Relaxed structures: Fm-3m HoAs(100) on Ibam Ba2ZnAs2(110)

6 cells of HoAs(100) on 2 of Ba2ZnAs2(110), with [01-1] along [1-11]; the film is strained by +4.3% and −5.0% in the plane and +0.4% along its normal. The learned potential PET-MAD placed the film on the substrate, for up to three pairs of terminations. DFT then relaxed up to 6 Å on each side of the interface, with the rest of the substrate held and the rest of the film rigid, and the same atoms of each slab alone.

The interface (56 As, 32 Ba, 24 Ho and 16 Zn atoms), relaxed in r2SCAN+rVV10:
128
Lattice="3.2715 7.5479 0 -9.8144 7.5479 0 0 0 50.4" pbc="T T F"
Ba -0.005 1.226 7.675
Ba -3.276 8.774 7.675
As -6.545 8.777 8.344
As -0.002 8.777 8.344
Ba -3.274 4.401 9.215
Ba -6.545 11.948 9.215
As -0.004 3.68 9.649
As -3.275 11.228 9.649
Zn -1.694 1.82 10.269
Zn -8.126 9.367 10.265
Zn -4.965 9.368 10.269
Zn -1.583 9.367 10.265
As -3.272 7.455 10.73
As -6.544 15.003 10.73
Ba -6.545 6.683 11.101
Ba -0.003 6.683 11.101
As -3.274 2.52 12.117
As -6.545 10.068 12.117
Ba 0 2.568 12.916
Ba -3.272 10.116 12.916
Ba -3.272 5.565 13.603
Ba -6.543 13.113 13.603
As -6.543 5.617 14.43
As 0 5.617 14.43
Ba -6.543 8.892 15.307
Ba 0 8.892 15.307
As 0 0.643 15.748
As -3.271 8.191 15.748
Zn -4.907 6.272 16.322
Zn -1.636 6.272 16.322
Zn 1.636 6.272 16.322
Zn -4.907 13.82 16.322
As -3.272 4.354 16.896
As -6.543 11.902 16.896
Ba 0 3.653 17.337
Ba -3.271 11.201 17.337
As -6.543 6.928 18.214
As 0 6.928 18.214
Ba -3.272 6.98 19.04
Ba -6.543 14.528 19.04
Ba -6.543 9.977 19.728
Ba 0 9.977 19.728
As 0 2.481 20.554
As -3.272 10.029 20.554
Ba -6.543 5.755 21.431
Ba 0 5.755 21.431
As -3.272 5.054 21.872
As -6.543 12.602 21.872
Zn -1.636 3.136 22.446
Zn -8.179 10.684 22.446
Zn -4.907 10.684 22.446
Zn -1.636 10.684 22.446
As -6.543 8.766 23.02
As 0 8.766 23.02
Ba 0 0.517 23.461
Ba -3.271 8.065 23.461
As 0 3.792 24.338
As -3.271 11.339 24.338
Ba -3.272 3.844 25.165
Ba -6.543 11.392 25.165
Ba -6.543 6.84 25.852
Ba 0 6.84 25.852
As -3.285 6.867 26.618
As -6.513 14.454 26.632
Ba 0.027 2.657 27.682
Ba -3.291 10.248 27.717
As 0.011 9.489 27.924
As -6.548 9.498 28.043
Zn -4.851 7.502 28.497
Zn -1.683 7.528 28.457
Zn 1.724 7.466 28.507
Zn -8.247 7.468 28.555
As 0.016 5.657 29.051
As -6.547 5.688 29.176
Ba -3.2 4.921 29.675
Ba -6.557 12.526 30.051
As -3.218 8.146 30.373
As -0.077 0.645 30.488
Ba -6.47 8.28 31.047
Ba -0.034 8.277 30.968
As -2.288 2.748 33.73
As -0.63 6.534 33.841
Ho 2.305 7.837 33.828
As -6.593 12.776 33.759
As -8.15 9.066 33.914
As -2.799 11.556 33.904
Ho 0.486 4.032 33.978
As -4.519 7.765 33.954
Ho -3.378 5.261 34.08
Ho -1.831 9.007 34.079
Ho -7.151 6.489 34.188
Ho -5.484 10.318 34.199
Ho -2.245 2.737 36.78
As 0.472 4.009 36.798
Ho -0.591 6.53 36.79
As 2.13 7.789 36.753
Ho -8.265 9.039 36.837
Ho -6.632 12.82 36.819
As -3.329 5.259 36.85
As -7.179 6.512 36.906
Ho -4.436 7.773 36.868
As -1.707 9.031 36.851
As -5.518 10.308 36.914
Ho -2.785 11.55 36.855
As -2.251 2.749 39.696
Ho 0.478 4.006 39.727
Ho -3.339 5.264 39.727
Ho -7.156 6.523 39.727
As -0.615 6.523 39.696
As -4.432 7.781 39.696
Ho 2.114 7.78 39.727
As -8.248 9.039 39.696
Ho -1.703 9.039 39.727
Ho -5.52 10.296 39.727
As -2.796 11.555 39.696
As -6.613 12.813 39.696
Ho -2.252 2.75 42.527
Ho -0.616 6.524 42.527
Ho -4.433 7.782 42.527
Ho -8.25 9.04 42.527
Ho -2.797 11.556 42.527
Ho -6.614 12.814 42.527
As 0.477 4.009 42.684
As -3.339 5.267 42.684
As -7.156 6.525 42.684
As 2.113 7.783 42.684
As -1.704 9.041 42.684
As -5.52 10.299 42.684

The slab of Ibam Ba2ZnAs2(110) alone (32 As, 32 Ba and 16 Zn atoms), relaxed in r2SCAN+rVV10:
80
Lattice="3.2715 7.5479 0 -9.8144 7.5479 0 0 0 38.4" pbc="T T F"
Ba -0.005 1.226 7.494
Ba -3.276 8.774 7.494
As -6.545 8.777 8.163
As -0.002 8.777 8.163
Ba -3.274 4.401 9.033
Ba -6.545 11.948 9.033
As -0.004 3.68 9.468
As -3.275 11.228 9.468
Zn -1.694 1.82 10.088
Zn -8.126 9.367 10.084
Zn -4.965 9.368 10.088
Zn -1.583 9.367 10.084
As -3.272 7.455 10.549
As -6.544 15.003 10.549
Ba -6.545 6.683 10.919
Ba -0.003 6.683 10.919
As -3.274 2.52 11.936
As -6.545 10.068 11.936
Ba 0 2.568 12.735
Ba -3.272 10.116 12.735
Ba -3.272 5.565 13.422
Ba -6.543 13.113 13.422
As -6.543 5.617 14.249
As 0 5.617 14.249
Ba -6.543 8.892 15.126
Ba 0 8.892 15.126
As 0 0.643 15.566
As -3.271 8.191 15.566
Zn -4.907 6.272 16.141
Zn -1.636 6.272 16.141
Zn 1.636 6.272 16.141
Zn -4.907 13.82 16.141
As -3.272 4.354 16.715
As -6.543 11.902 16.715
Ba 0 3.653 17.155
Ba -3.271 11.201 17.155
As -6.543 6.928 18.032
As 0 6.928 18.032
Ba -3.272 6.98 18.859
Ba -6.543 14.528 18.859
Ba -6.543 9.977 19.547
Ba 0 9.977 19.547
As 0 2.481 20.373
As -3.272 10.029 20.373
Ba -6.543 5.755 21.25
Ba 0 5.755 21.25
As -3.272 5.054 21.691
As -6.543 12.602 21.691
Zn -1.636 3.136 22.265
Zn -8.179 10.684 22.265
Zn -4.907 10.684 22.265
Zn -1.636 10.684 22.265
As -6.543 8.766 22.839
As 0 8.766 22.839
Ba 0 0.517 23.28
Ba -3.271 8.065 23.28
As 0 3.792 24.157
As -3.271 11.339 24.157
Ba -3.272 3.844 24.983
Ba -6.543 11.392 24.983
Ba -6.543 6.84 25.671
Ba 0 6.84 25.671
As -3.269 6.901 26.461
As -6.541 14.449 26.461
Ba 0.004 2.701 27.516
Ba -3.267 10.249 27.515
As -6.539 9.518 27.858
As 0.004 9.518 27.858
Zn -8.216 7.583 28.328
Zn -4.863 7.583 28.327
Zn -1.673 7.583 28.328
Zn 1.68 7.582 28.327
As -6.541 5.721 28.937
As 0.002 5.721 28.937
Ba -3.268 5.016 29.359
Ba -6.54 12.563 29.36
As 0.003 0.637 30.243
As -3.269 8.186 30.242
Ba -6.538 8.197 30.905
Ba 0.005 8.198 30.904

The strained slab of Fm-3m HoAs(100) alone (24 As and 24 Ho atoms), relaxed in r2SCAN+rVV10:
48
Lattice="3.2715 7.5479 0 -9.8144 7.5479 0 0 0 22.4" pbc="T T F"
As -2.241 2.751 6.816
As -0.605 6.525 6.816
As -4.422 7.783 6.816
As -8.238 9.041 6.816
As -2.786 11.557 6.816
As -6.603 12.814 6.816
Ho 0.485 4.008 6.991
Ho -3.332 5.266 6.991
Ho -7.149 6.524 6.991
Ho 2.12 7.782 6.991
Ho -1.696 9.04 6.991
Ho -5.513 10.298 6.991
Ho -2.24 2.748 9.748
Ho -0.605 6.522 9.748
Ho -4.421 7.78 9.748
Ho -8.238 9.038 9.748
Ho -2.785 11.554 9.748
Ho -6.602 12.812 9.748
As 0.486 4.007 9.794
As -3.331 5.264 9.794
As -7.147 6.523 9.794
As 2.122 7.78 9.794
As -1.695 9.038 9.794
As -5.512 10.296 9.794
As -2.24 2.746 12.637
As -0.604 6.52 12.637
As -4.42 7.778 12.637
As -8.237 9.036 12.637
As -2.785 11.552 12.637
As -6.601 12.81 12.637
Ho 0.489 4.003 12.669
Ho -3.328 5.261 12.669
Ho -7.144 6.519 12.669
Ho 2.125 7.777 12.669
Ho -1.692 9.035 12.669
Ho -5.508 10.293 12.669
Ho -2.241 2.747 15.469
Ho -0.605 6.521 15.469
Ho -4.422 7.779 15.469
Ho -8.238 9.037 15.469
Ho -2.786 11.553 15.469
Ho -6.603 12.811 15.469
As 0.489 4.005 15.625
As -3.328 5.263 15.625
As -7.145 6.521 15.625
As 2.124 7.779 15.625
As -1.692 9.037 15.625
As -5.509 10.295 15.625
